Relaxed structures: Fm-3m CoSi2(110) on Pa-3 RuTe2(110)

3 cells of CoSi2(110) on 1 of RuTe2(110), with [1-1-2] along [001]; the film is strained by −1.3% and −1.3% in the plane and +1.1% along its normal. The learned potential PET-MAD placed the film on the substrate, for up to three pairs of terminations. DFT then relaxed up to 6 Å on each side of the interface, with the rest of the substrate held and the rest of the film rigid, and the same atoms of each slab alone.

The interface (21 Co, 20 Ru, 42 Si and 40 Te atoms), relaxed in r2SCAN+rVV10:
123
Lattice="6.4169 0 0 0 9.0749 0 0 0 48" pbc="T T F"
Te 2.891 9.025 6.511
Te 5.699 1.114 7.565
Te 0.91 3.412 7.609
Ru 3.205 2.182 7.782
Ru 3.142 6.891 7.838
Te 4.08 4.56 8.65
Te 0.74 6.814 8.683
Te 2.368 1.148 9.934
Ru 0.025 4.544 9.897
Te 4.03 7.927 9.949
Ru 6.405 9.067 9.893
Te 5.598 2.277 10.992
Te 2.407 4.547 11.017
Ru 3.208 2.269 12.162
Te 5.603 5.655 12.162
Ru 3.208 6.806 12.162
Te 0.814 7.957 12.162
Te 4.022 0 13.28
Te 0.814 2.269 13.313
Ru 0 0 14.431
Te 4.022 3.386 14.431
Ru 0 4.537 14.431
Te 2.395 5.688 14.431
Te 5.603 6.806 15.548
Te 2.395 0 15.582
Te 5.603 1.118 16.699
Ru 3.208 2.269 16.699
Te 0.814 3.42 16.699
Ru 3.208 6.806 16.699
Te 4.022 4.537 17.817
Te 0.814 6.806 17.85
Ru 0 0 18.968
Te 2.395 1.151 18.968
Ru 0 4.537 18.968
Te 4.022 7.924 18.968
Te 5.603 2.269 20.086
Te 2.395 4.537 20.119
Ru 3.208 2.269 21.237
Te 5.603 5.655 21.237
Ru 3.208 6.806 21.237
Te 0.814 7.957 21.237
Te 4.022 0 22.355
Te 0.814 2.269 22.388
Te 4.018 3.401 23.527
Ru 6.41 4.539 23.507
Te 2.389 5.701 23.514
Ru 6.412 9.061 23.501
Te 2.38 9.072 24.64
Te 5.592 6.775 24.661
Te 5.562 1.107 25.667
Te 0.787 3.465 25.739
Ru 3.155 2.288 25.787
Ru 3.176 6.812 25.818
Te 0.832 6.772 27.013
Te 3.755 4.603 27.237
Te 2.296 1.142 27.923
Te 4.053 7.958 27.947
Ru 6.397 4.557 28.083
Ru 0.021 9.017 28.06
Te 5.398 2.285 28.579
Co 2.974 4.596 29.912
Co 0.877 1.541 30.111
Si 5.23 5.393 30.074
Si 0.845 3.918 30.208
Co 5.096 7.701 30.151
Si 0.87 8.261 30.214
Si 3.005 2.397 30.343
Si 2.984 6.793 30.251
Si 5.225 0.743 30.595
Si 4.055 3.927 32.004
Si 1.945 5.303 32.041
Si 1.894 0.815 32.104
Co 4.031 1.607 32.149
Si 6.252 2.347 32.14
Co 6.201 4.59 32.056
Si 6.145 6.86 32.067
Co 1.909 7.593 32.058
Si 4.032 8.321 32.138
Co 2.99 4.594 33.94
Si 5.106 0.816 34.016
Co 0.848 1.557 33.992
Si 2.99 2.32 34.032
Si 0.829 3.858 33.987
Si 5.153 5.319 33.982
Si 2.954 6.862 33.999
Co 5.115 7.6 33.98
Si 0.856 8.343 33.983
Si 1.903 0.813 35.89
Co 4.055 1.56 35.89
Si 6.208 2.306 35.891
Si 4.042 3.838 35.89
Co 6.194 4.585 35.89
Si 1.93 5.331 35.891
Si 6.18 6.863 35.89
Co 1.916 7.61 35.89
Si 4.069 8.356 35.891
Si 5.115 0.808 37.757
Co 0.844 1.557 37.803
Si 2.994 2.307 37.755
Si 0.837 3.833 37.757
Co 2.983 4.582 37.803
Si 5.133 5.332 37.755
Si 2.976 6.858 37.757
Co 5.122 7.607 37.803
Si 0.855 8.357 37.755
Co 4.052 1.56 39.624
Co 6.191 4.585 39.624
Co 1.913 7.61 39.624
Si 1.895 0.818 39.697
Si 6.213 2.302 39.697
Si 4.034 3.843 39.697
Si 1.935 5.327 39.697
Si 6.173 6.868 39.697
Si 4.074 8.352 39.697
Si 5.114 0.812 41.503
Si 2.994 2.308 41.504
Si 0.836 3.837 41.503
Si 5.133 5.333 41.504
Si 2.975 6.862 41.503
Si 0.856 8.358 41.504
Co 0.846 1.559 41.567
Co 2.985 4.584 41.567
Co 5.124 7.609 41.567

The strained slab of Fm-3m CoSi2(110) alone (21 Co and 42 Si atoms), relaxed in r2SCAN+rVV10:
63
Lattice="6.4169 0 0 0 9.0749 0 0 0 25.6" pbc="T T F"
Si 5.082 0.823 7.148
Co 0.839 1.558 7.064
Si 3.013 2.292 7.148
Si 0.804 3.848 7.148
Co 2.978 4.583 7.064
Si 5.152 5.317 7.148
Si 2.943 6.873 7.148
Co 5.117 7.608 7.064
Si 0.874 8.342 7.148
Si 1.882 0.819 8.965
Co 4.048 1.558 9.041
Si 6.214 2.297 8.965
Si 4.021 3.844 8.965
Co 6.187 4.583 9.041
Si 1.936 5.322 8.965
Si 6.16 6.868 8.965
Co 1.909 7.608 9.041
Si 4.075 8.347 8.965
Si 5.102 0.811 10.905
Co 0.839 1.557 10.885
Si 2.993 2.304 10.905
Si 0.824 3.836 10.905
Co 2.978 4.582 10.885
Si 5.132 5.329 10.905
Si 2.963 6.861 10.905
Co 5.117 7.607 10.885
Si 0.854 8.354 10.905
Si 1.895 0.811 12.8
Co 4.048 1.558 12.8
Si 6.2 2.304 12.8
Si 4.034 3.836 12.8
Co 6.187 4.583 12.8
Si 1.922 5.329 12.8
Si 6.173 6.861 12.8
Co 1.909 7.608 12.8
Si 4.061 8.354 12.8
Si 5.108 0.806 14.666
Co 0.836 1.555 14.712
Si 2.987 2.305 14.665
Si 0.83 3.831 14.666
Co 2.975 4.58 14.712
Si 5.126 5.33 14.665
Si 2.969 6.856 14.666
Co 5.114 7.605 14.712
Si 0.848 8.355 14.665
Co 4.044 1.558 16.534
Co 6.183 4.583 16.534
Co 1.905 7.608 16.534
Si 1.888 0.816 16.607
Si 6.205 2.3 16.607
Si 4.027 3.841 16.607
Si 1.927 5.325 16.607
Si 6.165 6.866 16.607
Si 4.066 8.35 16.607
Si 5.107 0.81 18.413
Si 2.987 2.306 18.413
Si 0.829 3.835 18.413
Si 5.126 5.331 18.413
Si 2.968 6.86 18.413
Si 0.848 8.356 18.413
Co 0.838 1.557 18.477
Co 2.977 4.582 18.477
Co 5.116 7.607 18.477
